Relaxed structures from a DFT study of these cases:
- H2 adsorbed on amorphous Ta2O5 with 4.7 OH per nm², carrying the product of O-H* + Ru(dmbd)(CO)3 → O-Ru(CO)3(dmbd·H)*
- the reaction Ru(CO)3(dmbd·H)* + H2 → RuH(CO)3* + dmbd·H2 on amorphous Ta2O5 with 4.7 OH per nm², carrying the product of O-H* + Ru(dmbd)(CO)3 → O-Ru(CO)3(dmbd·H)*
- the reaction Ru(CO)3(dmbd·H)* + H2 → RuH(CO)3(dmbd·H)* + H* (with that H on an atom that held the fragment) on amorphous Ta2O5 with 4.7 OH per nm², carrying the product of O-H* + Ru(dmbd)(CO)3 → O-Ru(CO)3(dmbd·H)*

They can include metastable forms and reference structures, such as a clean host or a free molecule. Learned potentials proposed many of the starting structures, and made any amorphous part.

A slab (C9H22O69RuTa24), relaxed in r2SCAN+rVV10 with the first 49 atoms held:
125
Lattice="11.1278 0 0 -0.443 11.4116 0 0 0 30" pbc="T T F"
H 3.724 9.519 6
H 2.882 7.387 6.176
O 2.842 9.295 6.318
O 2.924 6.495 6.567
H 0.595 9.244 6.573
H 1.854 0.684 7.546
O 0.745 9.534 7.479
H 6.773 5.905 7.679
O 9.882 7.999 7.74
O 7.698 6.181 7.752
O 4.599 10.292 7.785
O 2.536 0.328 8.125
O 4.84 5.154 8.054
Ta 2.679 9.712 8.248
Ta 3.183 6.081 8.387
O 7.596 0.341 8.471
O 9.711 10.951 8.577
H 5.228 4.592 8.747
O 1.61 5.16 8.701
O 10.525 2.332 8.774
O 10.202 5.142 8.752
Ta 9.133 6.652 8.841
O 3.209 7.957 8.753
Ta 5.841 0.005 9.033
O 1.934 2.64 8.963
Ta 10.502 9.309 9.037
O 4.866 1.625 9.154
Ta 9.224 1.087 9.33
Ta 0.372 3.85 9.551
O 7.918 2.576 9.663
O 1.227 9.526 9.707
Ta 3.028 1.444 9.814
O 8.508 8.423 9.819
O 3.427 10.754 9.916
O -0.254 7.551 10.128
O 3.652 5.792 10.381
O 8.093 5.994 10.474
O 5.946 4.169 10.618
O 5.814 10.594 10.649
Ta 7.89 4.029 10.814
O 9.86 3.814 10.904
O 9.649 0.663 11.041
O 5.704 8.032 10.97
O 10.435 9.963 11.014
O 1.763 1.004 11.234
O 3.557 2.826 11.165
O 1.224 3.877 11.188
Ta 7.494 7.897 11.373
O 2.809 8.551 11.393
Ta 0.817 8.427 11.538
Ta 4.33 4.612 11.551
Ta 4.376 9.519 11.609
Ta -0.211 11.404 12.217
O 1.227 6.73 12.358
O 7.714 9.41 12.463
O 3.757 11.217 12.506
O -0.053 2.029 12.556
O 7.999 3.509 12.589
Ta 1.938 2.717 12.712
O 10.229 8.094 12.724
O 0.997 9.984 12.718
O 5.379 5.502 12.895
Ta 10.027 3.585 12.993
O 2.923 4.598 12.955
O 9.958 5.43 12.983
O 7.701 6.835 12.997
O 4.823 9.028 13.345
O 3.546 2.293 13.709
O 9.699 11.111 13.697
O 1.612 0.872 13.762
O 0.782 3.926 13.818
Ta 1.734 5.845 13.984
Ta 3.46 0.372 14.077
Ta 9.652 7.006 14.074
O 3.009 7.237 14.156
Ta 8.196 10.152 14.161
O 6.695 11.286 14.243
Ta 6.475 5.973 14.343
O 9.418 3.189 14.77
O 0.17 6.636 14.917
O 8.671 8.481 14.962
O 2.861 10.08 15.024
O 8.327 5.7 15.134
Ta 3.963 8.544 15.125
O 5.638 7.283 15.255
O 6.235 4.382 15.369
O 4.801 0.781 15.467
O 2.442 5.205 15.739
H 3.129 4.53 15.77
Ta 8.009 3.786 15.896
Ta 6.512 0.342 16.06
O 7.324 2.023 16.207
O 5.375 9.694 16.159
O 7.98 10.724 16.179
H 6.048 9.087 16.49
H 3.027 6.81 16.665
O 3.316 7.741 16.742
H 10.824 4.906 16.837
H 8.324 10.212 16.915
H 10.724 2.831 17.218
H 0.569 6.395 17.415
O 8.599 4.22 17.533
C 0.111 5.451 17.674
O 6.359 0.159 17.977
O 7.959 7.76 17.978
C 10.69 2.5 18.253
H 0.324 1.72 18.371
H 9.719 2.04 18.44
C 8.524 6.848 18.365
H 5.491 10.81 18.38
C 0.562 4.778 18.828
Ru 9.493 5.324 19.061
C -0.108 3.588 19.25
H 2.587 4.946 19.334
H 1.738 6.482 19.435
C 1.649 5.417 19.646
C 8.166 4.521 20.217
C 10.147 6.355 20.46
H 1.123 2.501 20.64
C 0.164 3.031 20.627
H 1.552 5.265 20.719
H 10.521 2.306 20.891
O 7.401 4.01 20.889
O 10.502 7.004 21.337
H 0.19 3.793 21.405

A slab (C9H22O69RuTa24), relaxed in r2SCAN+rVV10 with the first 49 atoms held:
125
Lattice="11.1278 0 0 -0.443 11.4116 0 0 0 30" pbc="T T F"
H 3.724 9.519 6
H 2.882 7.387 6.176
O 2.842 9.295 6.318
O 2.924 6.495 6.567
H 0.595 9.244 6.573
H 1.854 0.684 7.546
O 0.745 9.534 7.479
H 6.773 5.905 7.679
O 9.882 7.999 7.74
O 7.698 6.181 7.752
O 4.599 10.292 7.785
O 2.536 0.328 8.125
O 4.84 5.154 8.054
Ta 2.679 9.712 8.248
Ta 3.183 6.081 8.387
O 7.596 0.341 8.471
O 9.711 10.951 8.577
H 5.228 4.592 8.747
O 1.61 5.16 8.701
O 10.525 2.332 8.774
O 10.202 5.142 8.752
Ta 9.133 6.652 8.841
O 3.209 7.957 8.753
Ta 5.841 0.005 9.033
O 1.934 2.64 8.963
Ta 10.502 9.309 9.037
O 4.866 1.625 9.154
Ta 9.224 1.087 9.33
Ta 0.372 3.85 9.551
O 7.918 2.576 9.663
O 1.227 9.526 9.707
Ta 3.028 1.444 9.814
O 8.508 8.423 9.819
O 3.427 10.754 9.916
O -0.254 7.551 10.128
O 3.652 5.792 10.381
O 8.093 5.994 10.474
O 5.946 4.169 10.618
O 5.814 10.594 10.649
Ta 7.89 4.029 10.814
O 9.86 3.814 10.904
O 9.649 0.663 11.041
O 5.704 8.032 10.97
O 10.435 9.963 11.014
O 1.763 1.004 11.234
O 3.557 2.826 11.165
O 1.224 3.877 11.188
Ta 7.494 7.897 11.373
O 2.809 8.551 11.393
Ta 0.817 8.427 11.538
Ta 4.331 4.612 11.551
Ta 4.376 9.519 11.609
Ta -0.211 11.404 12.217
O 1.227 6.73 12.358
O 7.714 9.41 12.464
O 3.757 11.217 12.506
O -0.052 2.029 12.556
O 8 3.51 12.589
Ta 1.939 2.717 12.712
O 10.23 8.094 12.724
O 0.998 9.984 12.718
O 5.379 5.501 12.896
Ta 10.028 3.585 12.992
O 2.923 4.598 12.955
O 9.959 5.431 12.983
O 7.701 6.835 12.998
O 4.823 9.028 13.345
O 3.546 2.293 13.709
O 9.699 11.11 13.697
O 1.612 0.872 13.763
O 0.782 3.926 13.818
Ta 1.734 5.845 13.984
Ta 3.46 0.372 14.077
Ta 9.652 7.006 14.074
O 3.009 7.236 14.156
Ta 8.197 10.152 14.161
O 6.696 11.285 14.244
Ta 6.476 5.972 14.344
O 9.418 3.187 14.767
O 0.171 6.636 14.917
O 8.67 8.48 14.963
O 2.861 10.079 15.024
O 8.328 5.699 15.133
Ta 3.963 8.544 15.125
O 5.639 7.284 15.254
O 6.236 4.383 15.371
O 4.8 0.781 15.467
O 2.443 5.204 15.738
H 3.132 4.531 15.768
Ta 8.011 3.786 15.895
Ta 6.512 0.342 16.06
O 7.324 2.023 16.206
O 5.374 9.694 16.159
O 7.98 10.724 16.18
H 6.048 9.086 16.489
H 3.026 6.809 16.664
O 3.316 7.74 16.741
H 10.827 4.925 16.827
H 8.325 10.213 16.916
H 10.742 2.843 17.157
H 0.57 6.405 17.431
O 8.609 4.215 17.531
C 0.119 5.453 17.673
O 6.359 0.16 17.977
O 7.985 7.737 18.022
C 10.72 2.487 18.183
H 0.36 1.709 18.274
H 9.754 2.016 18.37
C 8.545 6.821 18.406
H 5.492 10.811 18.381
C 0.586 4.755 18.806
Ru 9.517 5.287 19.073
C -0.074 3.55 19.204
H 2.615 4.929 19.285
H 1.753 6.451 19.449
C 1.678 5.379 19.627
C 8.199 4.457 20.221
C 10.18 6.284 20.492
H 1.178 2.437 20.555
C 0.215 2.961 20.564
H 1.599 5.192 20.695
H 10.58 2.224 20.816
O 7.438 3.93 20.885
H 0.243 3.703 21.361
O 10.545 6.913 21.379

A slab (C9H22O69RuTa24), relaxed in r2SCAN+rVV10 with the first 49 atoms held:
125
Lattice="11.1278 0 0 -0.443 11.4116 0 0 0 30" pbc="T T F"
H 3.724 9.519 6
H 2.882 7.387 6.176
O 2.842 9.295 6.318
O 2.924 6.495 6.567
H 0.595 9.244 6.573
H 1.854 0.684 7.546
O 0.745 9.534 7.479
H 6.773 5.905 7.679
O 9.882 7.999 7.74
O 7.698 6.181 7.752
O 4.599 10.292 7.785
O 2.536 0.328 8.125
O 4.84 5.154 8.054
Ta 2.679 9.712 8.248
Ta 3.183 6.081 8.387
O 7.596 0.341 8.471
O 9.711 10.951 8.577
H 5.228 4.592 8.747
O 1.61 5.16 8.701
O 10.525 2.332 8.774
O 10.202 5.142 8.752
Ta 9.133 6.652 8.841
O 3.209 7.957 8.753
Ta 5.841 0.005 9.033
O 1.934 2.64 8.963
Ta 10.502 9.309 9.037
O 4.866 1.625 9.154
Ta 9.224 1.087 9.33
Ta 0.372 3.85 9.551
O 7.918 2.576 9.663
O 1.227 9.526 9.707
Ta 3.028 1.444 9.814
O 8.508 8.423 9.819
O 3.427 10.754 9.916
O -0.254 7.551 10.128
O 3.652 5.792 10.381
O 8.093 5.994 10.474
O 5.946 4.169 10.618
O 5.814 10.594 10.649
Ta 7.89 4.029 10.814
O 9.86 3.814 10.904
O 9.649 0.663 11.041
O 5.704 8.032 10.97
O 10.435 9.963 11.014
O 1.763 1.004 11.234
O 3.557 2.826 11.165
O 1.224 3.877 11.188
Ta 7.494 7.897 11.373
O 2.809 8.551 11.393
Ta 0.817 8.428 11.537
Ta 4.331 4.611 11.551
Ta 4.376 9.52 11.609
Ta -0.211 11.404 12.218
O 1.226 6.73 12.356
O 7.713 9.41 12.463
O 3.756 11.217 12.506
O -0.053 2.029 12.556
O 7.999 3.509 12.589
Ta 1.938 2.717 12.712
O 10.228 8.093 12.722
O 0.997 9.983 12.719
O 5.379 5.499 12.897
Ta 10.027 3.584 12.994
O 2.923 4.597 12.954
O 9.958 5.43 12.983
O 7.7 6.835 12.998
O 4.823 9.029 13.344
O 3.545 2.293 13.709
O 9.698 11.111 13.697
O 1.611 0.871 13.762
O 0.782 3.927 13.818
Ta 1.734 5.846 13.982
Ta 3.46 0.372 14.077
Ta 9.651 7.007 14.073
O 3.01 7.237 14.153
Ta 8.196 10.152 14.161
O 6.694 11.285 14.244
Ta 6.475 5.972 14.344
O 9.417 3.19 14.77
O 0.171 6.638 14.914
O 8.67 8.481 14.962
O 2.86 10.079 15.024
O 8.328 5.699 15.135
Ta 3.962 8.544 15.125
O 5.638 7.284 15.254
O 6.234 4.384 15.373
O 4.8 0.781 15.467
O 2.444 5.206 15.737
H 3.135 4.535 15.766
Ta 8.009 3.787 15.899
Ta 6.511 0.342 16.06
O 7.323 2.023 16.206
O 5.373 9.694 16.16
O 7.98 10.725 16.18
H 6.045 9.086 16.493
H 3.024 6.807 16.66
O 3.314 7.738 16.739
H 10.815 4.91 16.814
H 8.326 10.216 16.917
H 10.728 2.834 17.175
H 0.56 6.4 17.391
O 8.602 4.216 17.536
C 0.112 5.45 17.649
O 6.358 0.16 17.977
O 7.959 7.734 18.01
C 10.713 2.494 18.206
H 0.35 1.714 18.303
H 9.747 2.029 18.408
C 8.533 6.827 18.394
H 5.493 10.811 18.382
C 0.588 4.768 18.788
Ru 9.521 5.302 19.064
C -0.07 3.571 19.209
H 2.621 4.944 19.249
H 1.765 6.472 19.39
C 1.688 5.404 19.59
C 8.231 4.473 20.244
C 10.197 6.319 20.462
H 1.193 2.473 20.561
C 0.233 3 20.574
H 1.616 5.238 20.662
H 10.598 2.269 20.846
O 7.499 3.941 20.935
O 10.566 6.961 21.338
H 0.273 3.753 21.36

A slab (C3H12O69RuTa24), relaxed in r2SCAN+rVV10 with the first 49 atoms held:
109
Lattice="11.1278 0 0 -0.443 11.4116 0 0 0 30" pbc="T T F"
H 3.724 9.519 6
H 2.882 7.387 6.176
O 2.842 9.295 6.318
O 2.924 6.495 6.567
H 0.595 9.244 6.573
H 1.854 0.684 7.546
O 0.745 9.534 7.479
H 6.773 5.905 7.679
O 9.882 7.999 7.74
O 7.698 6.181 7.752
O 4.599 10.292 7.785
O 2.536 0.328 8.125
O 4.84 5.154 8.054
Ta 2.679 9.712 8.248
Ta 3.183 6.081 8.387
O 7.596 0.341 8.471
O 9.711 10.951 8.577
H 5.228 4.592 8.747
O 1.61 5.16 8.701
O 10.525 2.332 8.774
O 10.202 5.142 8.752
Ta 9.133 6.652 8.841
O 3.209 7.957 8.753
Ta 5.841 0.005 9.033
O 1.934 2.64 8.963
Ta 10.502 9.309 9.037
O 4.866 1.625 9.154
Ta 9.224 1.087 9.33
Ta 0.372 3.85 9.551
O 7.918 2.576 9.663
O 1.227 9.526 9.707
Ta 3.028 1.444 9.814
O 8.508 8.423 9.819
O 3.427 10.754 9.916
O -0.254 7.551 10.128
O 3.652 5.792 10.381
O 8.093 5.994 10.474
O 5.946 4.169 10.618
O 5.814 10.594 10.649
Ta 7.89 4.029 10.814
O 9.86 3.814 10.904
O 9.649 0.663 11.041
O 5.704 8.032 10.97
O 10.435 9.963 11.014
O 1.763 1.004 11.234
O 3.557 2.826 11.165
O 1.224 3.877 11.188
Ta 7.494 7.897 11.373
O 2.809 8.551 11.393
Ta 0.818 8.426 11.539
Ta 4.328 4.61 11.552
Ta 4.377 9.52 11.608
Ta -0.207 11.403 12.216
O 1.223 6.735 12.368
O 7.715 9.41 12.461
O 3.76 11.22 12.504
O -0.052 2.028 12.557
O 7.999 3.511 12.586
Ta 1.938 2.719 12.714
O 10.225 8.098 12.725
O 0.999 9.983 12.718
O 5.383 5.485 12.905
Ta 10.029 3.585 12.985
O 2.92 4.603 12.957
O 9.952 5.431 12.993
O 7.699 6.832 13.003
O 4.826 9.026 13.34
O 3.548 2.299 13.708
O 9.704 11.107 13.695
O 1.618 0.873 13.761
O 0.777 3.928 13.816
Ta 1.733 5.848 13.998
Ta 3.467 0.378 14.076
Ta 9.655 7.013 14.077
O 3.014 7.232 14.164
Ta 8.199 10.153 14.159
O 6.703 11.292 14.239
Ta 6.484 5.962 14.344
O 9.398 3.172 14.753
O 0.17 6.649 14.924
O 8.659 8.48 14.964
O 2.873 10.086 15.02
Ta 3.969 8.546 15.126
O 8.34 5.696 15.156
O 5.638 7.268 15.251
O 6.27 4.36 15.368
O 4.816 0.793 15.457
H 3.095 4.542 15.834
O 2.407 5.211 15.757
Ta 8.037 3.793 15.909
Ta 6.523 0.354 16.056
O 5.395 9.701 16.134
O 7.346 2.04 16.21
O 7.993 10.745 16.172
H 6.071 9.097 16.463
H 10.825 4.762 16.691
H 3.016 6.844 16.711
O 3.327 7.769 16.747
H 8.393 10.295 16.919
O 8.57 4.191 17.629
O 10.505 7.81 17.699
C 10.478 6.685 17.904
O 6.352 0.161 17.963
Ru 10.344 4.902 18.221
H 5.471 10.83 18.383
C 1.044 4.96 18.642
O 2.16 4.952 18.876
C 9.703 5.059 20.157
O 9.441 5.265 21.24

A slab (C3H12O69RuTa24), relaxed in r2SCAN+rVV10 with the first 49 atoms held:
109
Lattice="11.1278 0 0 -0.443 11.4116 0 0 0 30" pbc="T T F"
H 3.724 9.519 6
H 2.882 7.387 6.176
O 2.842 9.295 6.318
O 2.924 6.495 6.567
H 0.595 9.244 6.573
H 1.854 0.684 7.546
O 0.745 9.534 7.479
H 6.773 5.905 7.679
O 9.882 7.999 7.74
O 7.698 6.181 7.752
O 4.599 10.292 7.785
O 2.536 0.328 8.125
O 4.84 5.154 8.054
Ta 2.679 9.712 8.248
Ta 3.183 6.081 8.387
O 7.596 0.341 8.471
O 9.711 10.951 8.577
H 5.228 4.592 8.747
O 1.61 5.16 8.701
O 10.525 2.332 8.774
O 10.202 5.142 8.752
Ta 9.133 6.652 8.841
O 3.209 7.957 8.753
Ta 5.841 0.005 9.033
O 1.934 2.64 8.963
Ta 10.502 9.309 9.037
O 4.866 1.625 9.154
Ta 9.224 1.087 9.33
Ta 0.372 3.85 9.551
O 7.918 2.576 9.663
O 1.227 9.526 9.707
Ta 3.028 1.444 9.814
O 8.508 8.423 9.819
O 3.427 10.754 9.916
O -0.254 7.551 10.128
O 3.652 5.792 10.381
O 8.093 5.994 10.474
O 5.946 4.169 10.618
O 5.814 10.594 10.649
Ta 7.89 4.029 10.814
O 9.86 3.814 10.904
O 9.649 0.663 11.041
O 5.704 8.032 10.97
O 10.435 9.963 11.014
O 1.763 1.004 11.234
O 3.557 2.826 11.165
O 1.224 3.877 11.188
Ta 7.494 7.897 11.373
O 2.809 8.551 11.393
Ta 0.818 8.431 11.539
Ta 4.331 4.61 11.552
Ta 4.377 9.52 11.609
Ta -0.21 11.405 12.217
O 1.229 6.736 12.37
O 7.723 9.408 12.462
O 3.759 11.219 12.503
O -0.049 2.028 12.551
O 8.001 3.517 12.587
Ta 1.942 2.714 12.714
O 10.245 8.1 12.74
O 1.005 9.99 12.714
O 5.385 5.481 12.908
Ta 10.037 3.589 12.975
O 2.922 4.599 12.957
O 9.966 5.435 12.981
O 7.706 6.834 13.001
O 4.824 9.026 13.34
O 3.549 2.295 13.705
O 9.704 11.11 13.697
O 1.614 0.876 13.766
O 0.78 3.921 13.822
Ta 1.738 5.847 13.989
Ta 3.464 0.371 14.076
Ta 9.66 7.006 14.082
O 3.023 7.222 14.168
Ta 8.202 10.149 14.163
O 6.697 11.275 14.24
Ta 6.486 5.964 14.348
O 9.403 3.157 14.737
O 0.168 6.613 14.939
O 8.669 8.477 14.967
O 2.869 10.078 15.015
O 8.35 5.69 15.134
Ta 3.974 8.545 15.129
O 5.647 7.28 15.247
O 6.262 4.389 15.403
O 4.808 0.786 15.457
H 3.156 4.587 15.813
O 2.412 5.197 15.758
Ta 8.046 3.788 15.895
Ta 6.519 0.351 16.056
O 5.387 9.699 16.145
O 7.339 2.033 16.188
O 7.992 10.746 16.173
H 0.324 4.379 16.531
H 6.058 9.098 16.489
H 2.998 6.85 16.72
O 3.326 7.768 16.746
H 8.395 10.308 16.926
O -0.034 1.192 17.002
C 10.902 2.244 17.38
O 8.706 4.144 17.553
Ru 10.733 4.125 17.875
O 6.357 0.171 17.962
C 10.714 6.074 18.005
O 10.753 7.206 18
H 5.483 10.846 18.399
C 1.361 4.103 18.489
O 2.442 4.087 18.865
